Relaxed crystal structures

BN (F-43m), relaxed in HSEsol:
{"group": "F-43m", "cell": {"a": 3.584}, "sites": [["B", "4a", 0, 0, 0], ["N", "4c", 0.25, 0.25, 0.25]]}

AlN (I-43d), relaxed in r2SCAN:
{"group": "I-43d", "cell": {"a": 6.256}, "sites": [["Al", "12a", 0.375, 0, 0.25], ["N", "12b", 0.875, 0, 0.25]]}

AlN (P6422), relaxed in r2SCAN:
{"group": "P6_422", "cell": {"a": 2.997, "c": 7.274}, "sites": [["Al", "3c", 0.5, 0, 0], ["N", "3d", 0.5, 0, 0.5]]}
